Relaxed surfaces of BN7Zr32C24 (P4/mmm)

Miller indices refer to the conventional cell with roughly a = 6.6 Å, c = 18.6 Å. A slab's termination, or an adsorbate's site, needn't be the most stable one. Unless it was free, the lattice is the bulk crystal's, which may come from another functional.

A (001) slab (1 B, 24 C, 7 N and 32 Zr atoms), relaxed in r2SCAN with the first 32 atoms held:
64
Lattice="6.6338 0 0 0 6.6338 0 0 0 31.4198" pbc="T T F"
Zr 0 0 12.195
Zr 3.317 0 12.192
C 1.663 1.663 12.207
C 4.971 1.663 12.207
Zr 0 3.317 12.192
Zr 3.317 3.317 12.196
C 1.663 4.971 12.207
C 4.971 4.971 12.207
C 0 0 14.541
N 3.317 0 14.541
Zr 1.659 1.659 14.541
Zr 4.975 1.659 14.541
N 0 3.317 14.541
C 3.317 3.317 14.541
Zr 1.659 4.975 14.541
Zr 4.975 4.975 14.541
Zr 0 0 16.887
Zr 3.317 0 16.89
C 1.663 1.663 16.875
C 4.971 1.663 16.875
Zr 0 3.317 16.89
Zr 3.317 3.317 16.885
C 1.663 4.971 16.875
C 4.971 4.971 16.875
C 0 0 19.227
C 3.317 0 19.228
Zr 1.656 1.656 19.229
Zr 4.977 1.656 19.229
C 0 3.317 19.228
N 3.317 3.317 19.24
Zr 1.656 4.977 19.229
Zr 4.977 4.977 19.229
C 1.663 1.663 7.534
C 4.971 1.663 7.534
C 1.663 4.971 7.534
C 4.971 4.971 7.534
Zr 0 0 7.586
Zr 3.317 0 7.586
Zr 0 3.317 7.586
Zr 3.317 3.317 7.621
C 0 0 9.825
C 3.317 0 9.841
C 0 3.317 9.841
N 3.317 3.317 9.81
Zr 1.652 1.652 9.867
Zr 4.982 1.652 9.867
Zr 1.652 4.982 9.867
Zr 4.982 4.982 9.867
Zr 0 0 21.535
Zr 3.317 0 21.55
Zr 0 3.317 21.55
Zr 3.317 3.317 21.523
C 1.668 1.668 21.625
C 4.966 1.668 21.625
C 1.668 4.966 21.625
C 4.966 4.966 21.625
Zr 1.676 1.676 23.814
Zr 4.958 1.676 23.814
Zr 1.676 4.958 23.814
Zr 4.958 4.958 23.814
N 3.317 0 23.87
N 0 3.317 23.87
N 3.317 3.317 23.89
B 0 0 24.038

A (001) slab with H added as an adsorbate (1 B, 24 C, 1 H, 7 N and 32 Zr atoms), relaxed in r2SCAN with the first 48 atoms held:
65
Lattice="6.6338 0 0 0 6.6338 0 0 0 31.4198" pbc="T T F"
Zr 0 0 6.336
Zr 3.317 0 6.336
C 1.663 1.663 6.284
C 4.971 1.663 6.284
Zr 0 3.317 6.336
C 1.663 4.971 6.284
C 4.971 4.971 6.284
Zr 3.317 3.317 6.371
C 0 0 8.575
C 3.317 0 8.591
Zr 1.652 1.652 8.617
Zr 4.982 1.652 8.617
C 0 3.317 8.591
N 3.317 3.317 8.56
Zr 1.652 4.982 8.617
Zr 4.982 4.982 8.617
Zr 0 0 10.945
Zr 3.317 0 10.942
Zr 0 3.317 10.942
Zr 3.317 3.317 10.946
C 1.663 1.663 10.957
C 4.971 1.663 10.957
C 1.663 4.971 10.957
C 4.971 4.971 10.957
C 0 0 13.291
N 3.317 0 13.291
Zr 1.659 1.659 13.291
Zr 4.975 1.659 13.291
N 0 3.317 13.291
C 3.317 3.317 13.291
Zr 1.659 4.975 13.291
Zr 4.975 4.975 13.291
Zr 0 0 15.637
Zr 3.317 0 15.64
C 1.663 1.663 15.625
C 4.971 1.663 15.625
Zr 0 3.317 15.64
Zr 3.317 3.317 15.635
C 1.663 4.971 15.625
C 4.971 4.971 15.625
C 0 0 17.977
C 3.317 0 17.978
Zr 1.656 1.656 17.979
Zr 4.977 1.656 17.979
C 0 3.317 17.978
N 3.317 3.317 17.99
Zr 1.656 4.977 17.979
Zr 4.977 4.977 17.979
Zr 0.004 0 20.282
Zr 3.314 0 20.3
Zr 3.319 3.317 20.254
Zr 6.631 3.317 20.299
C 1.663 1.669 20.378
C 4.967 1.664 20.379
C 1.663 4.965 20.378
C 4.967 4.97 20.379
N 3.322 0 22.606
Zr 1.679 1.687 22.556
Zr 4.936 1.692 22.552
N 3.282 3.317 22.643
N 6.614 3.317 22.613
Zr 1.679 4.947 22.556
Zr 4.936 4.942 22.552
B 6.611 0 22.871
H 0.881 0 23.753

A (001) slab with H added as an adsorbate (1 B, 24 C, 1 H, 7 N and 32 Zr atoms), relaxed in r2SCAN with the first 48 atoms held:
65
Lattice="6.6338 0 0 0 6.6338 0 0 0 31.4198" pbc="T T F"
Zr 0 0 6.336
Zr 3.317 0 6.336
C 1.663 1.663 6.284
C 4.971 1.663 6.284
Zr 0 3.317 6.336
C 1.663 4.971 6.284
C 4.971 4.971 6.284
Zr 3.317 3.317 6.371
C 0 0 8.575
C 3.317 0 8.591
Zr 1.652 1.652 8.617
Zr 4.982 1.652 8.617
C 0 3.317 8.591
N 3.317 3.317 8.56
Zr 1.652 4.982 8.617
Zr 4.982 4.982 8.617
Zr 0 0 10.945
Zr 3.317 0 10.942
Zr 0 3.317 10.942
Zr 3.317 3.317 10.946
C 1.663 1.663 10.957
C 4.971 1.663 10.957
C 1.663 4.971 10.957
C 4.971 4.971 10.957
C 0 0 13.291
N 3.317 0 13.291
Zr 1.659 1.659 13.291
Zr 4.975 1.659 13.291
N 0 3.317 13.291
C 3.317 3.317 13.291
Zr 1.659 4.975 13.291
Zr 4.975 4.975 13.291
Zr 0 0 15.637
Zr 3.317 0 15.64
C 1.663 1.663 15.625
C 4.971 1.663 15.625
Zr 0 3.317 15.64
Zr 3.317 3.317 15.635
C 1.663 4.971 15.625
C 4.971 4.971 15.625
C 0 0 17.977
C 3.317 0 17.978
Zr 1.656 1.656 17.979
Zr 4.977 1.656 17.979
C 0 3.317 17.978
N 3.317 3.317 17.99
Zr 1.656 4.977 17.979
Zr 4.977 4.977 17.979
Zr 3.317 3.317 20.248
Zr 0 0 20.304
Zr 3.317 0 20.297
Zr 0 3.317 20.297
C 1.667 1.667 20.379
C 4.967 1.667 20.379
C 1.667 4.967 20.379
C 4.967 4.967 20.379
Zr 1.693 1.693 22.543
Zr 4.941 1.693 22.543
Zr 1.693 4.941 22.543
Zr 4.941 4.941 22.543
N 3.317 0 22.622
N 0 3.317 22.622
N 3.317 3.317 22.645
B 0 0 22.785
H 0 0 24.029

A (001) slab with N added as an adsorbate (1 B, 24 C, 8 N and 32 Zr atoms), relaxed in r2SCAN with the first 48 atoms held:
65
Lattice="6.6338 0 0 0 6.6338 0 0 0 31.4198" pbc="T T F"
Zr 0 0 6.336
Zr 3.317 0 6.336
C 1.663 1.663 6.284
C 4.971 1.663 6.284
Zr 0 3.317 6.336
C 1.663 4.971 6.284
C 4.971 4.971 6.284
Zr 3.317 3.317 6.371
C 0 0 8.575
C 3.317 0 8.591
Zr 1.652 1.652 8.617
Zr 4.982 1.652 8.617
C 0 3.317 8.591
N 3.317 3.317 8.56
Zr 1.652 4.982 8.617
Zr 4.982 4.982 8.617
Zr 0 0 10.945
Zr 3.317 0 10.942
Zr 0 3.317 10.942
Zr 3.317 3.317 10.946
C 1.663 1.663 10.957
C 4.971 1.663 10.957
C 1.663 4.971 10.957
C 4.971 4.971 10.957
C 0 0 13.291
N 3.317 0 13.291
Zr 1.659 1.659 13.291
Zr 4.975 1.659 13.291
N 0 3.317 13.291
C 3.317 3.317 13.291
Zr 1.659 4.975 13.291
Zr 4.975 4.975 13.291
Zr 0 0 15.637
Zr 3.317 0 15.64
C 1.663 1.663 15.625
C 4.971 1.663 15.625
Zr 0 3.317 15.64
Zr 3.317 3.317 15.635
C 1.663 4.971 15.625
C 4.971 4.971 15.625
C 0 0 17.977
C 3.317 0 17.978
Zr 1.656 1.656 17.979
Zr 4.977 1.656 17.979
C 0 3.317 17.978
N 3.317 3.317 17.99
Zr 1.656 4.977 17.979
Zr 4.977 4.977 17.979
Zr 0.01 3.328 20.298
Zr 3.301 3.333 20.251
C 1.667 4.967 20.334
Zr 0.018 6.616 20.293
Zr 3.305 6.624 20.298
C 1.675 1.675 20.385
C 4.97 1.664 20.359
C 4.959 4.959 20.385
Zr 4.904 1.73 22.494
N 3.333 0.016 22.607
Zr 1.717 1.675 22.577
N 3.294 3.34 22.636
N 6.618 3.301 22.607
Zr 1.698 4.936 22.623
Zr 4.959 4.917 22.577
B 6.559 0.075 22.841
N 0.507 6.127 23.916
